Relaxed point defects in Ag2HgSnSe3S (Cm)

Each is one defect in a periodic cell, named by the atoms that it adds and removes. Nearby atoms may have rearranged, and its site needn't be the most stable one. Unless it was free, the lattice is the bulk crystal's, which may come from another functional.

One Ag vacancy (Ag15Hg8S8Se24Sn8), relaxed in r2SCAN+rVV10:
63
Lattice="-8.3217 -8.426 0.0083 -8.3217 8.426 0.0083 24.8911 0 -12.1778" pbc="T T T"
Ag 12.371 -2.222 -12.13
Ag 16.549 6.561 -12.085
Ag 16.49 -2.165 -12.016
Se 16.796 -4.5 -10.914
Se 20.85 0.015 -10.821
Se 12.516 0.06 -10.814
S 8.114 0.223 -10.758
Se 16.733 4.231 -10.827
S 12.389 -4.244 -10.667
S 16.498 -0.049 -10.668
S 12.385 4.208 -10.656
Hg 14.692 -4.242 -9.365
Hg 10.236 0.047 -9.369
Hg 18.711 0.024 -9.255
Sn 10.43 -4.193 -9.225
Sn 6.25 0.011 -9.238
Sn 14.53 -0.016 -9.228
Sn 10.394 4.208 -9.244
Hg 14.58 4.206 -9.248
Se 6.23 -6.404 -7.671
Se 1.996 -2.175 -7.689
Se 10.346 -2.114 -7.734
Se 6.185 -2.032 -7.685
Se 6.131 2.049 -7.689
Se 1.977 2.196 -7.668
Se 10.398 2.173 -7.683
Se 6.154 6.328 -7.729
Ag 8.249 2.29 -6.183
Ag 4.14 -6.517 -6.07
Ag -0.114 -2.292 -6.097
Ag 8.277 -2.232 -6.094
Ag 4.074 -1.953 -6.082
Ag 4.048 1.973 -6.069
Ag 4.077 6.491 -6.086
Ag -0.066 2.246 -5.969
Se 4.271 -4.229 -4.711
Se 0.095 -0.05 -4.694
Se 8.455 0.044 -4.739
Se 4.215 4.232 -4.68
S -0.09 -4.239 -4.539
S -4.178 -0.014 -4.477
S 4.089 0.009 -4.529
S -0.069 4.26 -4.521
Sn -2.062 -4.181 -3.113
Hg 2.129 -4.232 -3.122
Sn -6.191 -0.031 -3.105
Sn 2.114 0.01 -3.099
Hg 6.334 0.018 -3.132
Sn -2.042 4.213 -3.093
Hg -6.18 -4.364 -2.992
Hg -1.989 0.155 -2.985
Se -10.421 -2.149 -1.564
Se -6.335 -2.066 -1.565
Se -2.083 -2.148 -1.566
Se -6.245 2.011 -1.56
Se -10.477 2.202 -1.564
Se -6.275 6.371 -1.571
Se -6.543 -6.475 -1.473
Se -1.826 2.283 -1.452
Ag -4.056 2.247 -0.12
Ag -12.688 2.298 -0.105
Ag -4.226 -2.243 -0.027
Ag -8.381 1.947 0.006
